Relaxed structures from a DFT study of the reaction Si-O + H2O → Si-OH + H-O of one molecule with one Si-O bond in amorphous SiO2 of ordinary density, built by bond switching

They can include metastable forms, forms that only their symmetry keeps from distorting, and reference structures, such as a clean host or a free molecule. Many lattices were held, and may come from another functional. Learned potentials proposed many of the starting structures, and made any amorphous part.

A cell of the film with the gas or its products, at a minimum along the reaction's path (2 H, 73 O and 36 Si atoms), relaxed in r2SCAN+rVV10:
111
Lattice="11.4902 0.0023 0.0494 0.0017 11.7105 0.0344 0.0495 0.0341 11.5699" pbc="T T T"
O 2.421 5.782 0.218
O 4.847 4.218 0.272
O 0.626 7.648 0.269
Si 6.029 7.62 0.27
Si 1.164 2.079 0.384
Si 4.236 2.707 0.413
O 2.65 2.693 0.659
O 1.191 0.527 0.85
O 7.128 8.368 1.148
O 0.103 2.996 1.199
Si 8.052 4.174 1.179
Si 1.425 6.589 1.232
O 5.064 6.733 1.241
Si 6.705 1.518 1.489
Si 5.256 5.154 1.54
O 5.153 2.046 1.614
O 7.851 2.644 1.611
O 9.518 4.674 1.595
O 6.84 5.002 1.884
O 0.468 5.508 1.961
Si 10.986 4.228 2.12
O 9.38 9.068 2.111
O 2.37 7.366 2.282
Si 1.18 11.519 2.33
Si 7.877 8.653 2.53
O 2.165 10.241 2.456
O 11.144 11.021 2.647
O 7.021 0.542 2.707
O 4.274 4.718 2.718
H 4.367 7.936 2.776
O 0.357 8.493 2.871
Si 10.64 9.516 3.018
Si 2.002 8.736 3.13
O 4.032 8.741 3.215
O 1.633 0.98 3.317
O 7.132 9.8 3.378
O 7.787 7.364 3.509
O 10.795 3.769 3.667
Si 7.151 11.277 4.009
H 4.466 8.903 4.075
Si 4.117 4.201 4.228
O 3.309 2.812 4.276
O 10.101 9.543 4.54
Si 2.391 1.536 4.617
O 8.284 3.712 4.605
O 5.608 3.994 4.81
O 1.935 8.796 4.778
O 3.276 5.377 4.94
O 5.844 11.446 4.939
O 8.493 11.539 4.892
Si 9.861 3.567 4.976
O 9.744 6.841 5.098
Si 8.145 7.121 5.065
O 3.297 0.349 5.224
Si 7.041 4.282 5.486
Si 9.791 10.762 5.529
O 7.277 5.878 5.635
O 1.272 1.979 5.695
O 10.094 2.143 5.665
O 0.811 6.216 5.685
O 4.146 9.581 5.764
Si 4.518 11.18 5.796
O 11.147 11.605 5.778
O 7.743 8.38 6.006
Si 2.333 5.887 6.14
Si 10.747 6.13 6.15
O 10.299 4.584 6.159
Si 2.739 8.821 6.173
Si 11.362 1.396 6.306
O 2.982 7.288 6.667
O 7.048 3.55 6.929
O 9.477 10.122 6.974
O 2.31 4.69 7.221
Si 8.178 9.239 7.315
O 2.017 9.627 7.385
O 4.753 11.499 7.364
O 10.495 6.788 7.603
O 4.552 3.333 7.713
O 7.056 10.322 7.673
O 11.383 1.497 7.926
Si 6.093 3.346 8.213
Si 3.057 3.668 8.232
Si 5.624 10.547 8.344
O 2.342 2.239 8.352
O 5.001 9.058 8.539
O 8.495 8.275 8.559
Si 9.441 6.99 8.813
Si 1.109 1.391 8.955
O 6.565 1.995 8.992
O 8.497 5.703 8.972
Si 1.689 9.952 8.953
O 1.482 11.534 9.134
O 6.182 4.61 9.212
O 0.422 9.089 9.491
O 1.308 6.562 9.563
O 3.018 4.449 9.651
O 3.867 6.957 9.769
Si 4.203 8.538 9.847
O 5.699 11.316 9.75
O 2.89 9.468 9.937
Si 7.34 5.348 10.039
Si 5.961 1.11 10.217
Si 2.679 5.93 10.188
O 10.27 7.188 10.178
Si 0.313 7.659 10.263
O 0.768 2.061 10.391
O 4.583 1.872 10.644
O 6.779 6.69 10.747
O 7.947 4.35 11.148
O 5.142 8.759 11.142
O 6.887 0.962 11.543

A cell of the film after the reaction (2 H, 73 O and 36 Si atoms), relaxed in r2SCAN+rVV10:
111
Lattice="11.4902 0.0023 0.0494 0.0017 11.7105 0.0344 0.0495 0.0341 11.5699" pbc="T T T"
O 2.299 5.796 0.192
O 4.835 4.19 0.277
Si 6.06 7.613 0.252
O 0.537 7.708 0.268
Si 1.142 2.116 0.417
Si 4.228 2.682 0.448
O 2.644 2.686 0.698
O 1.124 0.567 0.883
O 5.015 6.717 1.147
O 7.228 8.259 1.121
O 0.114 3.075 1.228
Si 8.045 4.191 1.181
Si 1.321 6.639 1.195
Si 6.713 1.526 1.524
Si 5.25 5.153 1.519
O 7.845 2.67 1.643
O 9.505 4.714 1.601
O 5.155 2.043 1.654
O 6.83 5.032 1.866
H 3.45 7.217 1.913
O 0.432 5.593 2.029
O 2.496 7.412 2.092
Si 10.967 4.281 2.153
O 9.554 8.776 2.165
Si 1.192 11.5 2.334
O 2.258 10.291 2.423
Si 7.985 8.537 2.505
O 11.205 10.862 2.624
O 7.052 0.556 2.738
O 4.255 4.776 2.707
O 0.604 8.38 2.88
Si 10.803 9.333 3.04
Si 2.247 8.839 3.239
O 7.322 9.792 3.248
O 1.594 0.954 3.357
O 3.897 8.571 3.403
O 7.747 7.291 3.511
O 10.779 3.809 3.689
Si 7.252 11.216 3.973
O 3.241 2.872 4.228
Si 4.095 4.236 4.215
H 4.335 8.976 4.162
Si 2.419 1.538 4.607
O 8.283 3.684 4.638
O 10.261 9.437 4.56
O 5.588 3.978 4.782
O 8.604 11.458 4.847
O 3.28 5.42 4.943
O 1.856 9.047 4.869
O 5.954 11.303 4.927
Si 9.864 3.551 5.004
O 3.449 0.419 5.142
O 9.7 6.792 5.1
Si 8.099 7.079 5.066
Si 7.014 4.25 5.488
Si 9.881 10.671 5.513
O 10.151 2.115 5.643
O 0.788 6.227 5.633
O 1.334 1.915 5.747
O 7.244 5.843 5.67
Si 4.601 11.201 5.785
O 11.193 11.56 5.818
O 4.142 9.637 5.869
O 7.708 8.375 5.96
Si 2.312 5.943 6.119
Si 10.735 6.115 6.14
O 10.306 4.561 6.191
Si 2.706 8.925 6.231
Si 11.398 1.359 6.322
O 2.91 7.36 6.65
O 7.007 3.5 6.92
O 9.496 10.041 6.948
O 2.289 4.75 7.209
Si 8.163 9.208 7.278
O 4.849 11.59 7.341
O 2.032 9.697 7.492
O 10.505 6.785 7.592
O 4.52 3.365 7.722
O 7.072 10.305 7.679
O 11.382 1.49 7.944
Si 6.062 3.347 8.216
Si 3.03 3.734 8.227
Si 5.645 10.586 8.338
O 2.304 2.318 8.385
O 8.438 8.211 8.505
O 4.953 9.131 8.558
Si 9.431 6.972 8.785
Si 1.093 1.45 8.995
O 6.537 2.019 9.026
O 8.536 5.655 8.978
Si 1.702 10.032 9.046
O 6.182 4.626 9.191
O 1.519 11.615 9.229
O 1.289 6.673 9.543
O 3.001 4.536 9.634
O 0.4 9.201 9.552
O 3.846 7.033 9.83
O 5.733 11.328 9.759
Si 4.207 8.612 9.896
Si 7.349 5.336 10.026
O 2.886 9.525 10.046
O 10.24 7.249 10.146
Si 5.96 1.118 10.247
Si 2.639 6.005 10.174
Si 0.269 7.743 10.247
O 0.735 2.128 10.426
O 4.563 1.836 10.685
O 6.783 6.683 10.711
O 7.937 4.339 11.149
O 5.208 8.801 11.153
O 6.892 0.984 11.572

A cell of the film with the gas or its products, at a minimum along the reaction's path (2 H, 73 O and 36 Si atoms), relaxed in r2SCAN+rVV10:
111
Lattice="11.6134 0.1651 0.2211 0.1657 11.8812 -0.0289 0.2211 -0.0281 11.6669" pbc="T T T"
Si 5.89 10.805 0.4
O 10.506 6.203 0.815
O 0.172 8.402 0.813
Si 1.13 9.697 0.957
O 7.327 11.146 1.047
O 4.508 2.174 1.117
Si 11.564 2.852 1.069
Si 9.523 5.009 1.21
O 11.297 1.286 1.325
O 2.59 9.211 1.387
O 1.37 3.104 1.506
O 6.42 4.307 1.498
O 4.9 10.401 1.601
O 10.411 3.765 1.757
O 9.725 11.345 2.012
O 0.613 10.688 2.129
O 8.525 5.614 2.342
Si 8.182 11.66 2.303
Si 3.826 9.464 2.372
Si 11.128 12.03 2.387
O 7.845 1.384 2.525
Si 4.255 2.097 2.7
O 4.385 7.976 2.677
Si 7.115 4.963 2.812
O 3.33 0.799 2.991
Si 1.811 3.589 2.99
O 1.555 5.17 3.122
O 3.407 3.389 3.165
O 6.082 6.003 3.448
O 5.583 1.978 3.61
O 6.658 8.533 3.603
O 11.55 7.375 3.717
O 7.73 10.897 3.673
Si 7.18 2.176 3.777
O 7.477 3.757 3.827
Si 5.477 7.462 3.752
O 9.228 8.729 3.833
O 3.421 10.228 3.769
O 10.929 0.832 3.877
O 0.998 2.7 4.091
Si 1.073 6.267 4.19
Si 7.819 9.395 4.268
Si 3.226 11.764 4.268
Si 10.249 7.769 4.606
Si 0.395 1.308 4.681
O 2.258 7.215 4.732
O 1.586 0.216 4.884
O 7.843 1.53 5.093
O 9.571 6.357 5.117
O 4.83 7.469 5.226
O 4.119 0.315 5.448
O 0.402 5.443 5.423
Si 3.377 7.239 5.906
O 10.773 8.539 5.936
O 7.605 9.329 5.875
Si 10.495 5.573 6.226
O 11.227 1.74 6.287
O 10.028 4.079 6.507
O 3.346 5.748 6.558
Si 7.718 1.211 6.664
Si 4.895 0.404 6.847
O 6.128 1.46 6.977
O 3.199 8.429 6.99
O 5.673 10.789 7.044
O 8.185 11.552 7.032
Si 7.226 10.256 7.135
Si 10.296 2.668 7.236
O 8.809 2.061 7.483
Si 10.996 8.018 7.459
O 10.479 6.469 7.572
O 0.919 7.924 7.632
O 3.791 3.403 7.765
Si 3.693 5.01 7.939
O 3.866 0.78 8.049
H 4.461 9.921 8.099
Si 2.185 8.804 8.267
O 10.035 8.915 8.395
O 5.117 5.572 8.472
O 7.284 9.513 8.541
O 11.059 2.849 8.643
O 1.301 10.171 8.648
Si 3.519 2.191 8.805
O 3.732 9.957 8.753
H 3.538 10.904 8.867
O 2.57 5.341 9.073
O 1.967 2.186 9.158
Si 0.416 2.059 9.55
O 2.524 7.954 9.618
O 6.482 7.363 9.742
O 11.726 0.657 9.948
Si 5.566 6.071 9.945
Si 0.548 10.81 9.932
Si 7.151 8.788 9.973
Si 10.1 8.904 10.007
O 4.42 2.324 10.143
Si 2.704 6.483 10.233
O 11.086 7.697 10.437
O 10.705 10.325 10.467
O 6.466 4.949 10.628
O 8.628 8.673 10.618
O 4.222 6.352 10.824
O 6.219 9.583 11.006
O 11.791 3.049 11.14
O 5.449 0.179 11.238
O 1.457 10.525 11.248
Si 5.36 1.785 11.348
O 6.834 2.477 11.261
O 1.555 6.265 11.345
Si 7.218 4.005 11.669
O 8.803 4.369 11.681
Si 11.764 7.202 11.822

A cell of the film after the reaction (2 H, 73 O and 36 Si atoms), relaxed in r2SCAN+rVV10:
111
Lattice="11.6134 0.1651 0.2211 0.1657 11.8812 -0.0289 0.2211 -0.0281 11.6669" pbc="T T T"
Si 5.939 10.787 0.344
O 10.631 6.016 0.714
Si 0.102 2.676 0.92
O 0.134 8.256 1.011
O 7.368 11.079 1.049
O 4.591 2.135 1.14
Si 9.589 4.869 1.109
Si 0.97 9.629 1.222
O 0.053 1.109 1.3
O 6.525 4.134 1.448
O 1.447 3.302 1.542
O 2.513 9.285 1.465
O 4.871 10.431 1.502
O 10.413 3.614 1.729
O 9.787 11.574 1.912
O 8.62 5.525 2.232
Si 8.226 11.71 2.255
Si 3.822 9.54 2.36
Si 11.028 0.192 2.543
O 7.776 1.415 2.487
O 0.47 10.559 2.459
Si 4.286 2.125 2.715
Si 7.19 4.923 2.694
O 4.405 8.06 2.66
O 3.309 0.869 3.013
Si 1.894 3.683 3.046
O 6.173 6.077 3.087
O 3.489 3.457 3.163
O 1.651 5.255 3.245
O 6.739 8.602 3.5
Si 5.596 7.482 3.581
O 7.898 10.918 3.643
O 5.58 1.996 3.663
Si 7.174 2.212 3.77
O 7.467 3.801 3.825
O 9.316 8.687 3.781
O 3.468 10.305 3.768
O 11.766 7.517 3.937
O 10.906 0.924 3.979
O 1.059 2.759 4.102
Si 7.922 9.404 4.21
Si 3.237 11.828 4.295
Si 1.241 6.325 4.365
Si 0.428 1.396 4.732
Si 10.354 7.848 4.667
O 1.596 0.276 4.916
O 2.503 7.155 4.922
O 7.863 1.575 5.073
O 5.105 7.233 5.087
O 9.742 6.411 5.186
O 4.13 0.385 5.464
O 0.55 5.487 5.578
O 7.694 9.335 5.816
Si 3.765 6.892 5.908
O 10.681 8.732 5.987
O 11.302 1.879 6.349
O 3.663 5.351 6.422
Si 10.633 5.672 6.351
Si 7.748 1.245 6.643
O 10.114 4.215 6.712
Si 4.946 0.385 6.846
O 5.752 10.785 6.927
O 6.16 1.469 6.994
O 8.257 11.585 6.968
Si 7.295 10.285 7.064
H 4.026 8.715 7.239
Si 10.324 2.736 7.316
O 3.846 7.756 7.266
O 8.829 2.122 7.451
Si 11.018 8.227 7.483
O 0.986 8.272 7.498
O 10.626 6.651 7.643
O 2.997 10.063 7.705
O 3.368 3.274 7.966
Si 3.66 4.862 7.963
H 3.126 10.986 7.987
O 3.909 0.684 8.065
O 10.097 9.054 8.504
Si 1.86 9.202 8.488
O 7.386 9.59 8.499
O 5.117 5.15 8.623
O 11.03 2.809 8.764
Si 3.319 1.959 8.895
O 2.544 5.655 8.852
O 0.854 10.328 9.063
O 1.787 1.585 9.207
O 6.273 7.427 9.367
Si 0.283 1.923 9.692
O 2.464 8.267 9.666
Si 7.07 8.735 9.825
Si 5.543 6.087 9.872
Si 2.7 6.715 10.087
Si 9.959 8.848 10.1
O 4.172 2.19 10.245
O 11.185 0.713 10.361
O 11.087 7.773 10.52
O 8.491 8.33 10.495
Si 11.682 11.044 10.571
O 4.197 6.509 10.683
O 6.576 5.277 10.786
O 10.268 10.278 10.788
O 6.244 9.558 10.939
O 6.679 2.629 11
O 0.358 2.88 10.989
O 5.577 0.195 11.197
O 1.61 6.375 11.229
Si 5.318 1.782 11.316
Si 7.234 4.044 11.573
O 8.854 4.258 11.572
O 1.04 10.563 11.595
Si 11.792 7.169 11.848

A cell of the film with the gas or its products, at a minimum along the reaction's path (2 H, 73 O and 36 Si atoms), relaxed in r2SCAN+rVV10:
111
Lattice="11.4902 0.0023 0.0494 0.0017 11.7105 0.0344 0.0495 0.0341 11.5699" pbc="T T T"
O 4.956 4.158 0.224
O 2.578 5.853 0.177
Si 6.078 7.597 0.198
O 0.784 7.729 0.217
Si 1.261 2.083 0.339
Si 4.322 2.666 0.394
O 2.74 2.687 0.659
O 1.277 0.525 0.802
O 0.196 3.016 1.137
Si 8.119 4.167 1.141
O 5.101 6.672 1.09
O 7.112 8.362 1.135
Si 1.563 6.643 1.171
Si 6.805 1.496 1.429
O 9.6 4.684 1.496
Si 5.33 5.132 1.477
O 5.244 1.99 1.582
O 7.931 2.638 1.596
O 0.566 5.556 1.838
O 6.915 5.002 1.851
Si 11.079 4.276 2.021
O 9.275 9.25 2.076
O 2.41 7.466 2.299
Si 1.232 11.525 2.283
O 2.158 10.185 2.439
Si 7.824 8.683 2.522
O 7.149 0.468 2.597
O 11.182 11.066 2.574
O 4.34 4.693 2.651
O 0.182 8.486 2.808
Si 10.548 9.627 2.975
Si 1.759 8.731 3.084
O 1.712 0.962 3.27
O 7.038 9.767 3.413
O 7.885 7.377 3.477
O 10.892 3.88 3.583
Si 7.159 11.275 3.962
O 3.406 2.774 4.215
Si 4.186 4.18 4.163
O 8.366 3.745 4.513
O 10.116 9.647 4.513
Si 2.446 1.536 4.581
O 5.682 4.002 4.749
O 2.002 8.765 4.675
O 5.843 11.574 4.84
Si 9.952 3.636 4.877
O 3.309 5.324 4.878
O 8.476 11.532 4.879
Si 8.19 7.143 5.044
O 9.799 6.932 5.132
O 3.297 0.34 5.234
Si 7.12 4.283 5.41
O 10.199 2.207 5.528
O 1.319 2.014 5.624
O 7.355 5.871 5.602
O 0.874 6.243 5.624
Si 9.793 10.826 5.567
O 4.208 9.595 5.658
Si 4.56 11.181 5.719
O 11.168 11.644 5.796
O 7.721 8.379 5.984
O 10.346 4.633 6.09
Si 2.394 5.889 6.072
Si 10.818 6.17 6.128
Si 2.837 8.818 6.063
Si 11.406 1.449 6.27
O 3.072 7.288 6.561
O 7.139 3.504 6.844
O 9.567 10.007 6.941
H 8.405 1.657 7.103
O 2.351 4.727 7.193
Si 8.242 9.181 7.29
O 2.084 9.612 7.273
O 4.864 11.487 7.283
O 8.9 0.886 7.415
O 4.63 3.433 7.623
O 10.622 6.778 7.611
H 8.238 0.264 7.748
O 7.188 10.335 7.691
O 11.509 1.623 7.877
Si 6.161 3.385 8.136
Si 3.135 3.708 8.177
O 2.489 2.249 8.301
Si 5.71 10.545 8.282
O 5.112 9.047 8.441
O 8.541 8.197 8.519
Si 9.555 6.972 8.81
Si 1.78 9.969 8.836
Si 1.228 1.424 8.884
O 6.573 2.022 8.925
O 8.67 5.649 8.994
O 1.57 11.553 9.01
O 6.299 4.657 9.112
O 0.523 9.116 9.415
O 1.391 6.574 9.54
O 3.095 4.461 9.615
O 3.954 6.96 9.648
Si 4.293 8.537 9.741
O 5.774 11.322 9.686
O 2.994 9.487 9.811
Si 7.446 5.343 10
Si 2.778 5.952 10.133
Si 6.015 1.118 10.16
O 10.373 7.247 10.171
Si 0.423 7.707 10.219
O 0.906 2.063 10.34
O 4.625 1.828 10.618
O 6.912 6.705 10.69
O 5.217 8.746 11.044
O 7.969 4.304 11.112
O 6.98 0.998 11.46

A cell of the film with the gas or its products, at a minimum along the reaction's path (2 H, 73 O and 36 Si atoms), relaxed in r2SCAN+rVV10:
111
Lattice="11.4902 0.0023 0.0494 0.0017 11.7105 0.0344 0.0495 0.0341 11.5699" pbc="T T T"
Si 4.283 2.814 0.18
O 4.892 4.323 0.165
Si 6.315 7.589 0.187
O 2.584 6.056 0.338
Si 1.298 2.043 0.426
O 0.627 7.774 0.441
O 2.719 2.811 0.522
O 1.51 0.535 0.995
Si 6.634 1.345 1.087
O 5.304 6.743 1.137
O 7.386 8.362 1.084
Si 8.024 3.885 1.248
O 5.165 2.031 1.3
O 0.207 2.873 1.273
Si 1.421 6.648 1.32
Si 5.331 5.168 1.49
O 7.804 2.327 1.626
O 9.511 4.392 1.589
O 0.436 5.455 1.782
O 6.861 4.796 1.939
O 6.594 11.667 1.895
Si 11.032 4.137 2.082
O 9.142 9.842 2.206
Si 7.894 8.851 2.513
Si 1.36 11.572 2.489
O 4.264 4.789 2.633
O 2.028 7.417 2.62
O 2.057 10.106 2.632
O 11.255 11.399 2.813
O 11.333 8.782 3.114
Si 10.386 10.091 3.189
Si 1.437 8.756 3.325
O 8.306 7.596 3.445
O 6.798 9.635 3.4
Si 6.564 11.235 3.447
O 2.01 0.861 3.525
O 10.952 3.801 3.66
O 7.648 0.447 4.138
O 5.096 11.42 4.101
Si 4.232 4.259 4.157
O 3.493 2.84 4.31
O 8.418 3.666 4.481
O 5.763 4.085 4.606
O 9.818 10.229 4.689
Si 2.596 1.611 4.816
Si 9.976 3.52 4.914
O 1.612 8.806 4.932
O 3.418 5.374 4.979
Si 8.357 7.275 5.021
H 7.926 0.391 5.075
Si 7.188 4.383 5.267
O 7.458 5.974 5.331
O 9.92 7.036 5.37
O 10.291 2.088 5.567
O 0.89 6.108 5.551
Si 4.5 11.132 5.561
O 1.377 2.145 5.725
O 3.89 9.649 5.683
O 3.4 0.578 5.774
O 7.817 8.481 5.985
O 10.296 4.567 6.101
Si 2.397 5.887 6.104
Si 10.888 6.057 6.206
Si 2.604 8.841 6.213
Si 10.056 10.802 6.162
O 11.473 11.58 6.226
Si 0.042 1.488 6.35
O 8.831 0.126 6.478
O 2.955 7.316 6.63
O 5.648 11.192 6.704
O 7.129 3.779 6.758
O 9.914 9.584 7.227
O 2.286 4.785 7.27
H 8.36 11.692 7.344
Si 8.43 8.932 7.421
O 1.975 9.57 7.512
O 4.607 3.674 7.674
O 10.856 6.471 7.769
O 11.517 1.73 8.005
Si 6.183 3.567 8.031
O 7.51 10.07 8.129
Si 5.935 10.454 8.109
Si 3.121 3.858 8.291
O 5.11 9.075 8.336
O 8.537 7.646 8.36
O 2.485 2.397 8.458
O 6.562 2.102 8.621
Si 9.728 6.698 8.903
Si 1.26 1.497 8.994
O 6.453 4.728 9.109
Si 1.861 10.057 9.055
O 1.713 11.656 9.074
O 9.011 5.332 9.344
O 5.564 11.482 9.297
O 3.038 4.629 9.719
O 1.445 6.816 9.715
Si 4.439 8.606 9.745
Si 5.908 1.245 9.824
O 4.028 7.042 9.754
O 0.597 9.354 9.789
O 3.154 9.574 9.93
Si 7.602 5.188 10.129
O 10.399 7.394 10.186
O 4.594 2.067 10.34
Si 2.802 6.123 10.284
Si 0.414 7.872 10.415
O 0.829 1.979 10.47
O 7.157 6.591 10.793
O 5.535 8.745 10.928
O 6.911 1.091 11.076
O 7.839 4.035 11.222

A cell of the film after the reaction (2 H, 73 O and 36 Si atoms), relaxed in r2SCAN+rVV10:
111
Lattice="11.4902 0.0023 0.0494 0.0017 11.7105 0.0344 0.0495 0.0341 11.5699" pbc="T T T"
Si 4.263 2.829 0.157
O 4.875 4.336 0.166
Si 6.306 7.602 0.205
O 2.563 6.046 0.334
Si 1.286 2.039 0.417
O 0.609 7.768 0.435
O 2.702 2.815 0.511
O 1.5 0.535 0.995
Si 6.601 1.355 1.048
O 7.326 8.424 1.121
O 5.295 6.748 1.152
O 5.142 2.04 1.281
O 0.192 2.869 1.266
Si 8 3.881 1.27
Si 1.403 6.643 1.314
Si 5.309 5.171 1.498
O 9.49 4.372 1.612
O 7.767 2.314 1.677
O 0.414 5.452 1.789
O 6.562 11.673 1.858
O 6.837 4.787 1.96
Si 11.021 4.127 2.086
O 9.182 9.858 2.169
Si 7.923 8.895 2.519
Si 1.38 11.559 2.487
O 4.248 4.777 2.641
O 2.033 7.4 2.611
O 2.072 10.089 2.609
O 11.28 11.393 2.846
O 11.351 8.764 3.096
Si 10.409 10.072 3.188
Si 1.454 8.744 3.316
O 8.328 7.632 3.436
Si 6.556 11.291 3.421
O 2.063 0.832 3.515
O 6.899 9.725 3.461
H 7.904 1.366 3.663
O 10.935 3.768 3.66
O 7.621 0.568 4.139
O 5.12 11.455 4.121
Si 4.22 4.249 4.167
O 3.47 2.839 4.337
O 8.396 3.6 4.49
O 5.756 4.05 4.601
O 9.807 10.177 4.67
Si 2.593 1.588 4.827
Si 9.968 3.499 4.925
O 1.626 8.805 4.922
O 3.426 5.377 4.989
Si 8.362 7.287 5.011
O 7.467 5.965 5.241
Si 7.179 4.384 5.255
O 9.918 7.03 5.379
O 0.885 6.101 5.537
O 10.252 2.062 5.579
Si 4.521 11.132 5.582
O 1.337 2.087 5.704
O 3.897 9.652 5.658
H 8.28 0.441 5.762
O 3.415 0.577 5.794
O 7.794 8.463 5.985
O 10.279 4.561 6.089
Si 2.391 5.892 6.102
Si 10.888 6.048 6.206
Si 2.614 8.849 6.209
Si 9.982 10.771 6.158
O 11.417 11.538 6.237
Si 11.497 1.438 6.403
O 8.744 11.726 6.543
O 2.95 7.32 6.627
O 5.677 11.17 6.706
O 7.124 3.852 6.77
O 9.896 9.542 7.22
O 2.266 4.789 7.267
Si 8.412 8.901 7.433
O 1.996 9.58 7.512
O 4.602 3.727 7.68
O 10.875 6.417 7.779
O 11.512 1.718 8.001
Si 6.177 3.62 8.041
Si 5.956 10.443 8.122
O 7.472 9.937 8.223
Si 3.107 3.869 8.288
O 8.539 7.557 8.301
O 5.04 9.109 8.332
O 2.481 2.402 8.445
O 6.548 2.15 8.606
Si 9.736 6.665 8.898
Si 1.258 1.496 8.984
O 6.458 4.766 9.133
Si 1.859 10.059 9.058
O 1.726 11.661 9.075
O 5.573 11.501 9.288
O 9.034 5.307 9.401
O 3.015 4.63 9.721
O 1.431 6.824 9.71
Si 4.417 8.611 9.744
Si 5.91 1.268 9.79
O 4.013 7.041 9.754
O 0.583 9.362 9.777
O 3.125 9.565 9.966
Si 7.611 5.192 10.164
O 10.386 7.406 10.168
O 4.59 2.081 10.325
Si 2.785 6.127 10.279
Si 0.4 7.882 10.406
O 0.824 1.978 10.461
O 7.189 6.593 10.856
O 5.527 8.734 10.917
O 6.916 1.133 11.05
O 7.81 4.014 11.248

A cell of the film with the gas or its products, at a minimum along the reaction's path (2 H, 73 O and 36 Si atoms), relaxed in r2SCAN+rVV10:
111
Lattice="11.6134 0.1651 0.2211 0.1657 11.8812 -0.0289 0.2211 -0.0281 11.6669" pbc="T T T"
Si 5.824 10.883 0.398
O 10.452 6.33 0.716
Si 1.103 9.794 0.913
Si 11.526 2.957 1.016
O 11.66 8.735 1.009
O 4.484 2.289 1.149
O 7.246 11.228 1.079
Si 9.474 5.144 1.171
O 11.179 1.405 1.251
O 2.5 9.205 1.416
O 1.314 3.159 1.518
O 6.434 4.324 1.615
O 4.817 10.411 1.558
O 10.378 3.901 1.671
O 0.606 10.853 2.024
O 9.679 11.425 1.982
O 8.516 5.72 2.349
Si 8.139 11.744 2.307
Si 10.908 0.264 2.356
Si 3.767 9.482 2.36
O 7.816 1.468 2.548
Si 4.245 2.183 2.732
O 4.336 7.991 2.662
Si 7.142 5.032 2.89
O 3.368 0.848 3.003
Si 1.762 3.643 3.002
O 1.509 5.229 3.129
O 3.354 3.448 3.193
O 6.105 6.082 3.52
O 6.608 8.641 3.514
O 5.572 2.119 3.648
Si 5.461 7.546 3.735
O 11.534 7.451 3.691
O 7.721 10.977 3.682
O 10.905 0.924 3.827
Si 7.176 2.255 3.821
O 9.158 8.765 3.802
O 3.381 10.264 3.751
O 7.537 3.833 3.902
O 0.95 2.771 4.113
Si 1.053 6.346 4.185
Si 7.761 9.465 4.247
Si 3.219 11.804 4.266
Si 10.191 7.797 4.538
Si 0.365 1.353 4.668
O 2.251 7.277 4.729
O 1.562 0.266 4.836
O 9.541 6.357 5.012
O 7.813 1.549 5.115
O 4.822 7.636 5.215
O 0.372 5.56 5.44
O 4.096 0.324 5.462
O 7.488 9.373 5.84
Si 3.379 7.39 5.89
O 10.674 8.559 5.892
Si 10.438 5.575 6.142
O 11.204 1.735 6.285
O 10.042 4.063 6.395
O 3.404 5.95 6.636
Si 7.674 1.202 6.685
Si 4.829 0.438 6.894
O 3.085 8.627 6.918
O 6.094 1.474 6.99
Si 7.102 10.26 7.142
O 5.58 10.831 7.133
O 8.109 11.534 7.064
Si 10.258 2.683 7.215
Si 10.824 8.029 7.407
O 8.802 2.033 7.476
O 10.299 6.483 7.498
O 0.751 7.893 7.622
O 4.013 3.634 7.829
O 3.792 0.977 8.01
Si 3.824 5.226 8.01
Si 2.005 8.771 8.126
O 9.929 8.977 8.339
H 8.978 5.556 8.535
O 7.201 9.395 8.484
O 1.516 10.272 8.515
O 11.037 2.893 8.613
O 5.192 5.91 8.555
Si 3.567 2.389 8.777
O 8.531 4.758 8.857
O 1.999 2.598 9.024
O 2.677 5.512 9.141
Si 0.511 2.227 9.474
O 2.596 8.139 9.486
O 0.463 0.628 9.65
H 8.942 4.596 9.719
Si 0.761 10.933 9.809
Si 10.117 9.139 9.936
Si 7.188 8.903 10.014
Si 5.609 6.251 10.085
O 6.758 7.364 10.078
O 4.38 2.416 10.176
Si 2.754 6.712 10.239
O 10.862 10.534 10.213
O 11.04 7.883 10.385
O 8.675 9.088 10.635
O 6.185 4.963 10.818
O 4.246 6.698 10.881
O 6.171 9.709 10.951
O 11.809 3.157 11.089
O 1.551 10.532 11.165
O 5.375 0.272 11.28
O 6.81 2.537 11.31
O 1.541 6.535 11.294
Si 5.315 1.874 11.375
Si 7.12 4.071 11.744
O 8.697 4.522 11.667
Si 11.701 7.375 11.774
